Relaxed structures: Zn0.125Cd0.875Se/Cd0.6875Mg0.3125Se on GaSb(110)

Each layer is strained to the substrate's lattice, and an alloy is one quasirandom cell.

Bulk Cd0.6875Mg0.3125Se, strained in its (110) plane (11 Cd, 5 Mg and 16 Se atoms), relaxed in r2SCAN+rVV10:
32
Lattice="8.6394 0 0 0 12.218 0 0 0 8.4957" pbc="T T T"
Cd 8.635 6.149 1.041
Se 2.163 10.636 1.013
Se 2.157 4.613 1.06
Se 6.484 4.6 1.059
Cd 4.326 6.151 1.058
Se 6.474 10.595 1.055
Cd 4.33 12.163 1.057
Cd 8.627 12.167 1.06
Se 0.001 1.477 3.236
Se 4.319 1.515 3.186
Cd 2.148 3.044 3.198
Cd 6.49 3.041 3.2
Se 4.368 7.66 3.248
Se 8.583 7.698 3.187
Cd 2.163 9.152 3.21
Mg 6.466 9.166 3.2
Se 6.429 4.647 5.311
Se 2.202 4.657 5.308
Mg 4.319 6.134 5.324
Cd 8.631 6.131 5.324
Se 6.541 10.657 5.306
Cd 4.336 12.149 5.31
Mg 8.638 12.184 5.323
Se 2.112 10.696 5.371
Se 4.321 1.521 7.429
Se 8.637 1.492 7.39
Cd 2.152 3.046 7.418
Cd 6.486 3.043 7.417
Se 4.327 7.695 7.378
Se 0 7.752 7.426
Mg 2.184 9.136 7.42
Mg 6.462 9.158 7.408

A superlattice of the two layers (50 Cd, 10 Mg, 64 Se and 4 Zn atoms), relaxed in r2SCAN:
128
Lattice="8.6394 0 0 0 12.218 0 0 0 33.9699" pbc="T T T"
Se 6.481 4.615 1.015
Cd 0.003 6.137 1.03
Cd 4.318 6.149 1.009
Se 2.048 10.748 0.966
Se 6.597 10.744 0.968
Zn 0.008 12.171 1.014
Cd 4.321 12.155 1.018
Se 2.16 4.603 1.059
Se 0.003 1.418 3.012
Se 4.319 1.52 3.132
Cd 6.508 3.001 3.111
Cd 2.141 9.194 3.115
Cd 6.498 9.207 3.139
Cd 2.133 3.009 3.182
Se 0.001 7.638 3.203
Se 4.318 7.667 3.177
Cd 0.02 0.048 5.299
Cd 4.301 0.038 5.314
Se 6.483 4.539 5.269
Cd 0.023 6.042 5.316
Cd 4.291 6.053 5.305
Se 2.16 10.715 5.274
Se 6.481 10.755 5.295
Se 2.15 4.445 5.426
Se 4.213 1.638 7.423
Cd 6.513 2.995 7.423
Se 8.639 7.647 7.416
Se 4.321 7.68 7.413
Cd 2.142 9.192 7.43
Cd 6.499 9.204 7.437
Se 0.123 1.544 7.511
Zn 2.152 3.01 7.452
Se 2.164 4.488 9.436
Zn 0.03 0.038 9.493
Cd 4.31 0.007 9.514
Se 6.478 4.588 9.531
Cd 0.029 6.064 9.526
Cd 4.294 6.081 9.52
Se 2.047 10.811 9.529
Se 6.606 10.847 9.524
Se 0.005 1.434 11.529
Cd 2.139 3.01 11.644
Cd 6.507 2.998 11.634
Se 4.319 7.667 11.65
Cd 2.144 9.192 11.634
Cd 6.504 9.21 11.639
Se 4.321 1.523 11.675
Se 0.008 7.626 11.665
Cd 0.019 0.037 13.79
Cd 4.298 0.029 13.849
Se 6.479 4.56 13.769
Cd 0.024 6.051 13.798
Cd 4.292 6.063 13.782
Se 2.158 10.701 13.806
Se 6.479 10.739 13.821
Se 2.157 4.463 13.881
Se 0.113 1.63 15.924
Zn 2.159 3.044 15.913
Cd 6.48 3.036 15.93
Se 4.32 7.624 15.925
Se 8.634 7.634 15.914
Cd 2.157 9.151 15.942
Cd 6.477 9.169 15.948
Se 4.203 1.641 15.951
Se 2.157 4.487 17.928
Cd 0.022 6.069 18.04
Cd 0.004 0.032 18.063
Cd 4.311 0.019 18.051
Se 6.479 4.571 18.082
Cd 4.295 6.076 18.07
Se 2.157 10.7 18.084
Se 6.478 10.7 18.118
Se 8.584 7.68 20.146
Se 4.316 1.529 20.219
Cd 6.488 3.043 20.235
Cd 2.145 3.053 20.164
Se 4.369 7.645 20.228
Cd 2.164 9.135 20.226
Mg 6.468 9.158 20.19
Se -0.001 1.492 20.284
Se 2.204 4.669 22.279
Se 6.422 4.667 22.33
Mg 4.316 6.147 22.318
Cd 8.63 6.14 22.307
Se 6.538 10.632 22.305
Cd 4.334 12.131 22.313
Mg 8.628 12.159 22.33
Se 2.104 10.686 22.38
Se 4.32 1.519 24.42
Se 8.635 1.48 24.388
Cd 2.148 3.046 24.389
Cd 6.487 3.039 24.417
Se 4.319 7.707 24.371
Se 8.638 7.75 24.418
Mg 2.168 9.137 24.423
Mg 6.47 9.149 24.41
Se 2.157 4.606 26.538
Cd 8.635 6.142 26.525
Cd 4.323 6.151 26.541
Se 2.159 10.635 26.504
Se 6.475 10.59 26.543
Cd 4.329 12.158 26.54
Se 6.482 4.6 26.55
Cd 8.625 12.17 26.567
Se 4.318 1.52 28.66
Cd 6.489 3.047 28.696
Cd 2.148 3.051 28.689
Se 4.372 7.65 28.739
Se 8.58 7.691 28.669
Cd 2.165 9.139 28.69
Mg 6.468 9.156 28.674
Se 8.638 1.48 28.752
Se 6.427 4.648 30.813
Se 2.204 4.655 30.813
Mg 4.32 6.145 30.828
Cd 8.632 6.132 30.811
Se 6.541 10.649 30.764
Se 2.105 10.699 30.832
Cd 4.336 12.139 30.769
Mg 8.629 12.167 30.824
Se 4.321 1.523 32.872
Cd 2.124 3.005 32.903
Cd 6.517 3 32.893
Se 0.001 7.762 32.907
Se 4.321 7.765 32.852
Mg 2.151 9.178 32.893
Mg 6.492 9.186 32.881
Se 0 1.394 32.959
